Relaxed structures from a DFT study of H on O's site in a stack of amorphous Al2O3 between W(110) electrodes with 6.2 more O per nm²

They can include metastable forms and reference structures, such as a clean host or a free molecule. Learned potentials proposed many of the starting structures, and made any amorphous part.

A periodic cell (Al66HO112W80), relaxed in r2SCAN:
259
Lattice="10.3903 0 0 -0.9665 10.9352 0 0.2203 -0.4904 27.9733" pbc="T T T"
W 0.195 5.737 0
W 5.228 6.976 0.03
W 5.066 9.621 0.004
W 3.17 2.246 0.12
W 0.544 2.87 0.069
W 5.685 4.182 0.083
W 2.687 7.662 0.071
W 6.567 8.015 2.147
W 8.982 10.08 2.134
W 6.305 10.733 2.144
W 4.634 0.493 2.192
W 1.989 1.185 2.224
W 9.687 1.898 2.175
W 7.065 2.543 2.204
W 4.369 3.249 2.231
W 1.712 3.954 2.185
W 9.443 4.633 2.171
W 6.801 5.276 2.179
W 1.472 6.678 2.19
W 9.231 7.349 2.168
W 3.895 8.702 2.246
W 1.241 9.402 2.175
W 4.136 5.971 2.256
W 0.752 0.173 4.429
W 8.502 0.849 4.421
W 5.831 1.529 4.436
W 0.524 2.907 4.441
W 8.249 3.595 4.425
W 0.271 5.637 4.432
W 8.005 6.327 4.42
W 5.355 6.985 4.446
W 0.024 8.385 4.422
W 7.758 9.053 4.391
W 5.103 9.729 4.424
W 3.174 2.209 4.45
W 5.613 4.255 4.472
W 2.927 4.96 4.454
W 2.673 7.693 4.464
W 2.435 10.419 4.464
W 9.214 7.354 6.611
W 6.542 8.022 6.634
W 8.996 10.123 6.649
W 6.32 10.775 6.603
W 4.628 0.523 6.68
W 1.983 1.189 6.749
W 9.7 1.9 6.693
W 7.077 2.563 6.683
W 4.369 3.261 6.672
W 1.712 3.918 6.683
W 9.461 4.627 6.687
W 6.809 5.292 6.736
W 4.137 5.987 6.699
W 1.467 6.667 6.683
W 3.873 8.714 6.691
W 1.249 9.41 6.718
W 5.83 1.607 8.746
W 7.778 9.088 8.719
W -0.067 8.399 8.833
W 5.209 9.794 8.79
W 0.681 0.168 8.913
W 8.534 0.909 8.88
W 3.185 2.166 8.938
W 5.632 4.171 8.885
W 2.844 4.894 8.852
W 0.154 5.743 8.894
W 8.004 6.463 8.909
W 5.262 7.11 8.916
W 2.614 7.69 8.935
W 0.543 2.866 9.006
W 8.258 3.723 9.004
W 2.54 10.426 9.056
O 4.469 5.293 10.129
O 1.829 6.105 10.145
O 6.755 0.518 10.213
O 2.17 3.49 10.291
O -0.274 4.219 10.35
O 10.058 1.37 10.426
O 6.761 6.679 10.406
H 7.525 9.41 10.435
O 3.598 0.909 10.641
O 7.064 3.846 10.562
O -0.113 9.632 10.579
O 2.52 8.986 10.77
Al 4.287 8.458 10.982
Al 1.092 4.319 11.667
Al 8.77 9.648 11.707
Al 6.904 0.009 11.885
Al 4.301 5.356 11.868
Al 1.09 9.472 11.957
O 8.609 0.012 12.21
Al 6.911 6.94 12.191
O 4.938 6.993 12.162
O 8.363 8.014 12.194
O 5.247 9.353 12.194
Al 3.95 1.016 12.342
Al 9.759 1.52 12.328
Al 7.22 3.97 12.418
O 0.796 2.716 12.502
O 5.357 4.171 12.518
O 2.725 5.237 12.589
O 7.982 5.577 12.618
O 0.75 7.86 12.584
O 8.318 2.562 12.722
O 0.338 5.488 12.77
Al 9.505 6.748 12.814
O 5.682 0.852 12.915
O -0.348 10.307 12.897
O 2.302 10.421 12.957
O 3.451 2.493 13.219
Al 1.802 6.624 13.247
Al 5.004 8.237 13.639
O 3.238 7.992 13.841
Al 1.784 2.49 13.921
O 6.475 7.299 14.047
Al 4.894 3.379 14.094
O 9.872 1.212 14.219
O 6.749 3.662 14.302
Al 8.369 2.13 14.502
Al 2.452 9.454 14.469
O 9.309 7.267 14.552
Al 0.657 -0.15 14.715
Al 5.743 0.334 14.669
O 5.371 9.568 14.824
O 2.008 1.049 14.897
O 1.566 6.479 15.08
O 0.859 9.2 15.083
O 4.843 1.892 15.236
O 1.431 3.644 15.246
O 4.095 4.481 15.341
Al 7.719 7.329 15.286
O 7.162 1.154 15.425
O 8.922 3.474 15.543
Al 2.417 5.045 15.611
Al 0.279 7.633 15.613
O 3.279 10.542 15.594
Al 7.469 4.421 15.726
Al 3.323 1.067 16.073
Al 0.031 3.543 16.426
O 7.877 5.967 16.379
O 7.36 8.661 16.409
O -0.803 10.524 16.436
Al 5.664 9.123 16.533
Al 6.114 2.023 16.697
O 6.268 3.763 16.776
O 4.487 8.001 17.137
Al 4.609 4.242 17.158
O 9.784 7.763 17.178
O 0.185 5.103 17.253
O 2.836 5.188 17.345
Al 8.759 9.262 17.349
O 0.077 2.271 17.504
O 4.368 2.311 17.517
O 2.4 0.711 17.57
Al 0.492 0.682 17.934
O 5.359 10.21 17.919
Al 9.089 6.111 17.962
O 7.117 1.7 18.077
Al 3.778 6.733 18.14
O 5.186 5.599 18.212
O 2.416 8.258 18.388
O 8.247 10.511 18.471
Al 1.452 5.246 18.64
Al 3.882 9.335 18.602
O 8.204 4.562 18.681
Al 3.526 1.318 18.763
Al 7.639 0.224 18.923
O 7.829 6.943 19.111
Al 7.699 2.951 19.21
Al 6.632 5.387 19.275
O 0.215 6.418 19.314
Al 0.999 8.058 19.444
O 4.177 -0.123 19.607
O 2.904 6.058 19.588
O -0.049 9.377 19.633
O 6.085 3.599 19.75
O 0.958 1.079 19.75
O 0.912 4.072 19.842
O 4.564 8.257 19.913
O 3.316 2.568 19.966
O 8.468 1.644 20.073
Al 1.568 2.576 20.414
O 6.174 10.53 20.597
Al 0.883 -0.328 20.84
Al 3.347 7.218 20.822
Al -0.184 5.226 20.876
Al 7.862 7.146 20.892
Al 4.834 3.177 20.959
O 6.479 5.996 21.003
O 1.782 8.001 21.091
Al 5.507 9.021 21.282
Al 4.018 0.06 21.439
O 9.016 4.099 21.437
Al 8.325 0.65 21.484
O 9.456 6.813 21.548
O 3.937 4.535 21.79
O 9.805 -0.288 21.867
O 2.27 0.175 21.924
O 4.841 1.597 21.869
O 7.166 8.474 21.874
O 1.147 5.57 22.041
O 4.006 9.648 22.132
O 1.658 2.763 22.176
O 6.17 3.742 22.344
O 4.383 7.148 22.261
Al 5.395 5.531 22.389
Al 0.716 7.325 22.386
Al 2.324 4.385 22.512
Al 7.923 3.49 22.56
O 7.606 1.714 22.687
Al 8.483 9.156 23.112
O -0.104 8.684 23.199
Al 5.895 2.031 23.28
Al 1.529 1.335 23.395
Al 3.633 8.426 23.508
O 2.165 7.26 23.73
O 5.921 5.847 24.067
O 0.019 2.155 24.207
O 2.577 4.544 24.247
O 7.585 10.427 24.158
O 5.709 0.501 24.251
O 3.091 1.651 24.269
O 8.042 3.818 24.313
O 8.144 7.795 24.346
O 5.293 8.649 24.366
O 2.551 9.672 24.396
O 0.949 -0.064 24.455
O 5.29 3.138 24.636
O -0.097 5.346 24.664
Al 0.794 9.262 24.746
Al 5.949 10.28 24.828
Al 4.072 0.316 24.906
Al 9.721 3.631 24.93
Al 1.59 6.032 24.921
Al 6.508 7.325 24.904
Al 3.551 3.248 24.982
Al 9.762 0.579 25.091
Al 6.505 4.481 25.212
Al 9.217 6.713 25.368
O 0.409 7.608 25.569
O 7.667 5.847 25.864
O 8.674 1.585 26.175
O 2.793 3.037 26.549
O 5.138 4.899 26.541
O 8.786 10.205 26.549
O 6.883 -0.337 26.599
O 4.268 0.512 26.649
O 2.182 5.761 26.6
O 6.349 7.933 26.633
O 1.048 9.69 26.627
O 10.193 3.611 26.675
W 0.244 7.872 27.738
W 8.364 2.945 27.829
W 8.643 0.369 27.865
W 3.23 4.487 27.931
W 8.221 5.782 27.9
W 8.118 8.441 27.919
W 0.889 -0.221 27.969
W 5.956 1.024 27.953
W 2.661 9.791 27.955

A periodic cell (Al66HO112W80), relaxed in r2SCAN:
259
Lattice="10.3903 0 0 -0.9665 10.9352 0 0.2203 -0.4904 27.9733" pbc="T T T"
W 0.196 5.724 0
W 5.232 6.967 0.029
W 5.07 9.614 0.005
W 3.175 2.234 0.12
W 0.548 2.859 0.07
W 5.69 4.174 0.082
W 2.692 7.652 0.072
W 6.572 8.006 2.146
W 8.988 10.069 2.134
W 6.31 10.721 2.145
W 4.639 0.48 2.196
W 1.994 1.172 2.226
W 9.693 1.886 2.176
W 7.07 2.532 2.203
W 4.375 3.237 2.231
W 1.718 3.941 2.185
W 9.449 4.622 2.171
W 6.807 5.265 2.177
W 1.479 6.667 2.19
W 9.236 7.338 2.167
W 3.9 8.692 2.249
W 1.245 9.39 2.176
W 4.142 5.96 2.256
W 0.757 0.159 4.431
W 8.504 0.836 4.422
W 5.835 1.516 4.433
W 0.528 2.893 4.439
W 8.255 3.583 4.422
W 0.277 5.623 4.429
W 8.011 6.316 4.419
W 5.36 6.972 4.444
W 0.031 8.373 4.426
W 7.764 9.042 4.392
W 5.109 9.715 4.432
W 3.18 2.195 4.453
W 5.617 4.243 4.469
W 2.931 4.949 4.451
W 2.679 7.68 4.468
W 2.441 10.404 4.47
W 9.224 7.334 6.605
W 6.554 8.015 6.643
W 6.318 10.773 6.611
W 4.635 0.5 6.684
W 9.706 1.889 6.691
W 7.081 2.557 6.675
W 4.369 3.247 6.66
W 1.715 3.906 6.682
W 9.468 4.612 6.687
W 6.813 5.279 6.73
W 4.138 5.97 6.692
W 1.469 6.658 6.691
W 3.881 8.7 6.706
W 1.252 9.397 6.731
W 8.998 10.111 6.657
W 1.985 1.174 6.753
W 5.826 1.614 8.73
W 7.772 9.039 8.688
W -0.097 8.392 8.848
W 0.669 0.166 8.926
W 8.535 0.911 8.883
W 3.183 2.147 8.943
W 5.639 4.148 8.895
W 2.842 4.88 8.851
W 0.15 5.734 8.9
W 7.995 6.449 8.908
W 5.215 7.059 8.893
W 2.607 7.67 8.945
W 5.26 9.797 8.867
W 0.549 2.855 9.007
W 8.257 3.701 8.989
W 2.578 10.405 9.045
O 4.467 5.278 10.131
H 6.594 9.307 10.088
O 6.76 0.615 10.234
O 1.823 6.078 10.159
O 2.174 3.485 10.291
O -0.276 4.212 10.347
O 10.09 1.392 10.434
O 6.737 6.702 10.39
O 7.062 3.879 10.556
O -0.094 9.651 10.606
O 3.553 0.889 10.653
O 2.517 8.97 10.772
Al 4.286 8.474 10.981
Al 1.091 4.339 11.655
Al 8.868 9.676 11.786
Al 6.902 0.01 11.87
Al 4.288 5.367 11.867
Al 1.138 9.48 11.962
O 8.631 -0.018 12.114
O 8.343 8.051 12.114
O 4.922 7.007 12.154
Al 6.89 6.96 12.172
O 5.233 9.363 12.218
Al 3.96 1.019 12.338
Al 9.754 1.555 12.306
Al 7.218 3.99 12.403
O 0.79 2.742 12.514
O 5.358 4.198 12.525
O 2.717 5.242 12.6
O 7.976 5.607 12.599
O 0.744 7.875 12.58
O 8.301 2.56 12.703
O 0.324 5.506 12.755
Al 9.494 6.77 12.78
O 5.695 0.863 12.914
O -0.3 10.311 12.94
O 2.334 10.421 12.977
O 3.461 2.503 13.207
Al 1.787 6.63 13.248
Al 4.991 8.244 13.645
Al 1.801 2.515 13.913
O 3.229 7.989 13.862
O 6.477 7.32 14.026
Al 4.899 3.392 14.091
O 9.838 1.191 14.189
O 6.76 3.667 14.293
Al 8.354 2.138 14.491
O 9.292 7.314 14.516
Al 2.461 9.459 14.497
Al 0.661 -0.127 14.734
Al 5.736 0.344 14.668
O 5.356 9.574 14.832
O 2.002 1.077 14.902
O 1.541 6.482 15.076
O 0.865 9.213 15.104
O 4.842 1.906 15.229
O 1.433 3.655 15.246
O 4.093 4.494 15.336
Al 7.712 7.342 15.275
O 7.156 1.16 15.424
O 8.926 3.474 15.532
Al 2.412 5.06 15.608
Al 0.263 7.647 15.599
O 3.277 10.562 15.615
Al 7.474 4.423 15.725
Al 3.32 1.091 16.082
Al 0.031 3.547 16.424
O 7.883 5.974 16.358
O 7.352 8.668 16.405
O -0.812 10.536 16.442
Al 5.656 9.131 16.538
Al 6.11 2.028 16.695
O 6.264 3.769 16.767
O 4.481 8.005 17.134
Al 4.606 4.253 17.151
O 9.77 7.766 17.164
O 0.181 5.106 17.252
O 2.833 5.197 17.341
Al 8.75 9.267 17.348
O 0.066 2.274 17.502
O 4.359 2.313 17.508
O 2.39 0.724 17.574
Al 0.485 0.689 17.943
O 5.354 10.213 17.925
Al 9.088 6.116 17.958
O 7.111 1.704 18.076
Al 3.775 6.741 18.142
O 5.184 5.605 18.207
O 2.413 8.262 18.39
O 8.239 10.512 18.474
Al 1.449 5.251 18.638
Al 3.876 9.341 18.606
O 8.197 4.564 18.668
Al 3.521 1.322 18.765
Al 7.632 0.228 18.927
O 7.828 6.944 19.107
Al 7.697 2.954 19.21
Al 6.629 5.389 19.271
O 0.212 6.424 19.308
Al 0.998 8.063 19.447
O 4.171 -0.119 19.608
O 2.901 6.059 19.587
O -0.048 9.385 19.627
O 6.081 3.603 19.745
O 0.949 1.087 19.755
O 0.909 4.075 19.838
O 4.559 8.257 19.911
O 3.313 2.574 19.965
O 8.459 1.642 20.073
Al 1.566 2.582 20.415
O 6.169 10.527 20.6
Al 0.88 -0.326 20.841
Al 3.345 7.218 20.823
Al -0.187 5.228 20.874
Al 7.861 7.147 20.89
Al 4.833 3.18 20.96
O 6.477 5.997 20.998
O 1.78 8.001 21.092
Al 5.503 9.016 21.285
Al 4.015 0.061 21.441
O 9.007 4.1 21.424
Al 8.322 0.646 21.486
O 9.456 6.813 21.545
O 3.935 4.539 21.789
O 9.803 -0.291 21.866
O 2.267 0.177 21.923
O 4.84 1.598 21.867
O 7.165 8.472 21.874
O 1.145 5.568 22.04
O 4.002 9.647 22.131
O 1.657 2.765 22.177
O 6.169 3.742 22.339
O 4.388 7.153 22.256
Al 5.396 5.532 22.387
Al 0.716 7.324 22.389
Al 2.324 4.386 22.515
Al 7.921 3.49 22.556
O 7.605 1.714 22.686
Al 8.483 9.152 23.113
O -0.104 8.682 23.201
Al 5.895 2.028 23.279
Al 1.529 1.334 23.397
Al 3.633 8.425 23.51
O 2.169 7.254 23.726
O 5.922 5.845 24.064
O 5.71 0.497 24.249
O 0.017 2.151 24.204
O 2.578 4.542 24.249
O 7.585 10.425 24.157
O 3.093 1.649 24.267
O 8.044 3.816 24.309
O 8.146 7.791 24.347
O 5.295 8.646 24.365
O 2.55 9.669 24.395
O 0.951 -0.066 24.456
O 5.292 3.135 24.632
O -0.096 5.342 24.664
Al 0.794 9.259 24.751
Al 5.949 10.277 24.828
Al 4.073 0.312 24.906
Al 9.722 3.628 24.928
Al 1.59 6.032 24.926
Al 6.511 7.321 24.905
Al 3.553 3.245 24.982
Al 9.764 0.575 25.092
Al 6.507 4.478 25.211
Al 9.219 6.708 25.373
O 0.416 7.598 25.568
O 7.666 5.844 25.862
O 8.675 1.578 26.175
O 2.798 3.027 26.549
O 5.142 4.892 26.539
O 8.79 10.2 26.547
O 6.886 -0.344 26.6
O 4.272 0.504 26.648
O 2.186 5.751 26.602
O 6.351 7.927 26.633
O 1.052 9.683 26.626
O 10.202 3.599 26.671
W 0.25 7.86 27.747
W 8.373 2.938 27.829
W 8.647 0.36 27.866
W 3.236 4.476 27.931
W 8.224 5.772 27.901
W 8.123 8.433 27.919
W 0.893 -0.232 27.969
W 5.959 1.014 27.955
W 2.666 9.78 27.954

A periodic cell (Al66HO112W80), relaxed in r2SCAN:
259
Lattice="10.3903 0 0 -0.9665 10.9352 0 0.2203 -0.4904 27.9733" pbc="T T T"
W 0.19 5.732 0
W 5.226 6.971 0.03
W 5.063 9.619 0.002
W 3.169 2.24 0.121
W 0.542 2.866 0.067
W 5.683 4.179 0.08
W 2.683 7.658 0.07
W 6.563 8.012 2.142
W 8.98 10.076 2.13
W 6.302 10.728 2.143
W 4.629 0.487 2.191
W 1.985 1.181 2.222
W 9.682 1.892 2.172
W 7.061 2.538 2.201
W 4.367 3.245 2.228
W 1.708 3.949 2.185
W 9.44 4.627 2.17
W 6.799 5.271 2.176
W 1.47 6.672 2.189
W 9.229 7.343 2.165
W 3.891 8.699 2.243
W 1.236 9.397 2.172
W 4.133 5.965 2.252
W 0.746 0.166 4.43
W 8.499 0.847 4.422
W 5.825 1.528 4.433
W 3.166 2.204 4.449
W 0.519 2.898 4.442
W 8.247 3.589 4.422
W 0.266 5.632 4.431
W 8.002 6.322 4.418
W 5.351 6.981 4.441
W 0.021 8.379 4.422
W 7.76 9.047 4.389
W 5.101 9.727 4.42
W 5.605 4.249 4.468
W 2.922 4.955 4.452
W 2.673 7.689 4.459
W 2.432 10.417 4.458
W 9.221 7.335 6.621
W 6.544 8.031 6.628
W 6.302 10.776 6.595
W 4.618 0.52 6.678
W 9.691 1.887 6.707
W 7.078 2.56 6.689
W 4.362 3.255 6.67
W 1.707 3.912 6.678
W 9.463 4.613 6.674
W 6.803 5.282 6.715
W 4.137 5.985 6.698
W 1.468 6.662 6.678
W 3.869 8.711 6.689
W 1.24 9.402 6.707
W 8.983 10.113 6.661
W 1.971 1.18 6.753
W 5.818 1.612 8.745
W 7.738 9.086 8.676
W 2.845 4.881 8.845
W -0.016 8.412 8.834
W 5.218 9.786 8.795
W 0.673 0.171 8.942
W 8.519 0.835 8.904
W 3.178 2.15 8.937
W 5.636 4.181 8.866
W 0.171 5.715 8.891
W 7.986 6.387 8.861
W 5.313 7.118 8.921
W 2.619 7.684 8.927
W 0.543 2.865 9.007
W 8.257 3.728 9.013
W 2.519 10.407 9.043
H 8.745 7.923 9.756
O 4.46 5.276 10.12
O 1.837 6.088 10.144
O 6.725 0.552 10.23
O 2.177 3.478 10.298
O 10.066 1.404 10.429
O -0.262 4.213 10.363
O 6.723 6.629 10.416
O 3.594 0.884 10.643
O 7.079 3.779 10.578
O -0.09 9.664 10.632
O 2.553 8.97 10.79
Al 4.314 8.456 10.978
Al 1.106 4.326 11.664
Al 8.897 9.663 11.836
Al 6.92 0.004 11.877
Al 4.294 5.357 11.855
Al 1.164 9.468 11.966
O 8.651 -0.03 12.112
O 8.347 8.038 12.12
Al 6.895 6.936 12.171
O 4.914 7 12.161
O 5.274 9.349 12.198
Al 3.978 1.013 12.336
Al 9.763 1.552 12.313
Al 7.225 3.971 12.414
O 0.801 2.726 12.519
O 5.365 4.196 12.524
O 2.723 5.233 12.593
O 7.989 5.59 12.611
O 0.751 7.865 12.58
O 8.309 2.541 12.725
O 0.335 5.495 12.762
Al 9.498 6.751 12.792
O 5.71 0.852 12.916
O -0.277 10.296 12.972
O 2.348 10.421 12.986
O 3.471 2.495 13.206
Al 1.798 6.624 13.248
Al 5.002 8.238 13.637
Al 1.815 2.503 13.918
O 3.239 7.989 13.864
O 6.484 7.308 14.026
Al 4.905 3.392 14.09
O 9.854 1.177 14.2
O 6.761 3.666 14.297
Al 8.373 2.119 14.508
O 9.302 7.311 14.521
Al 2.476 9.458 14.508
Al 5.746 0.34 14.671
Al 0.681 -0.135 14.754
O 5.365 9.569 14.824
O 2.018 1.073 14.915
O 1.551 6.477 15.077
O 0.885 9.207 15.121
O 4.854 1.904 15.227
O 1.439 3.649 15.246
O 4.097 4.489 15.337
Al 7.718 7.336 15.277
O 7.166 1.15 15.433
O 8.931 3.465 15.54
Al 2.417 5.054 15.61
Al 0.274 7.642 15.605
O 3.294 10.56 15.627
Al 7.479 4.417 15.725
Al 3.337 1.09 16.094
Al 0.04 3.54 16.427
O 7.891 5.968 16.359
O 7.357 8.663 16.406
Al 5.661 9.128 16.535
O -0.802 10.526 16.454
Al 6.116 2.024 16.696
O 6.269 3.765 16.771
O 4.485 8.002 17.131
Al 4.611 4.252 17.151
O 9.776 7.759 17.168
O 0.188 5.1 17.253
O 2.839 5.191 17.343
Al 8.754 9.258 17.357
O 0.079 2.265 17.502
O 4.361 2.303 17.504
O 2.397 0.713 17.581
O 5.36 10.208 17.925
Al 0.495 0.68 17.95
Al 9.093 6.111 17.959
O 7.112 1.701 18.081
Al 3.78 6.74 18.142
O 5.189 5.604 18.206
O 2.417 8.259 18.389
O 8.239 10.506 18.479
Al 1.455 5.248 18.64
Al 3.881 9.339 18.604
O 8.202 4.561 18.671
Al 3.526 1.317 18.77
Al 7.634 0.224 18.93
O 7.832 6.942 19.107
Al 7.699 2.952 19.214
Al 6.633 5.387 19.271
O 0.216 6.421 19.309
Al 1.001 8.061 19.445
O 4.178 -0.122 19.611
O 2.906 6.057 19.587
O -0.043 9.385 19.625
O 6.082 3.602 19.745
O 0.953 1.084 19.759
O 0.912 4.073 19.84
O 4.562 8.255 19.91
O 3.317 2.573 19.964
O 8.463 1.64 20.076
Al 1.569 2.579 20.416
O 6.17 10.526 20.603
Al 0.883 -0.329 20.844
Al 3.347 7.217 20.822
Al -0.185 5.226 20.875
Al 7.863 7.146 20.89
Al 4.836 3.18 20.961
O 6.48 5.996 20.998
O 1.781 7.999 21.091
Al 5.505 9.014 21.286
Al 4.019 0.059 21.443
O 9.008 4.1 21.425
Al 8.323 0.645 21.488
O 9.458 6.812 21.544
O 3.937 4.539 21.789
O 9.804 -0.293 21.866
O 2.27 0.175 21.924
O 4.841 1.598 21.868
O 7.167 8.471 21.873
O 1.146 5.568 22.04
O 4.003 9.645 22.131
O 1.66 2.764 22.177
O 6.17 3.742 22.339
O 4.39 7.153 22.256
Al 5.397 5.532 22.388
Al 0.717 7.323 22.388
Al 2.326 4.386 22.516
Al 7.922 3.49 22.558
O 7.606 1.715 22.687
Al 8.483 9.153 23.113
O -0.103 8.683 23.199
Al 5.894 2.029 23.281
Al 1.529 1.336 23.398
Al 3.633 8.425 23.51
O 2.17 7.255 23.725
O 5.921 5.846 24.065
O 5.708 0.497 24.249
O 0.017 2.154 24.204
O 2.578 4.544 24.25
O 7.583 10.426 24.155
O 3.092 1.65 24.269
O 8.042 3.819 24.309
O 8.145 7.794 24.347
O 5.294 8.647 24.364
O 2.549 9.67 24.395
O 0.947 -0.064 24.452
O 5.29 3.137 24.633
O -0.098 5.345 24.663
Al 0.792 9.262 24.75
Al 5.948 10.278 24.827
Al 4.071 0.313 24.907
Al 9.719 3.631 24.928
Al 1.588 6.034 24.924
Al 6.51 7.322 24.905
Al 3.551 3.247 24.985
Al 9.761 0.578 25.09
Al 6.504 4.479 25.214
Al 9.218 6.712 25.373
O 0.414 7.603 25.566
O 7.664 5.846 25.862
O 8.672 1.582 26.172
O 2.789 3.032 26.549
O 5.135 4.896 26.537
O 8.786 10.204 26.545
O 6.881 -0.34 26.598
O 4.267 0.509 26.648
O 2.18 5.756 26.601
O 6.346 7.932 26.631
O 1.046 9.691 26.624
O 10.192 3.607 26.672
W 0.244 7.865 27.745
W 8.363 2.943 27.828
W 8.642 0.367 27.864
W 3.225 4.482 27.933
W 8.215 5.777 27.9
W 8.114 8.437 27.918
W 0.887 -0.224 27.965
W 5.957 1.021 27.952
W 2.659 9.786 27.953
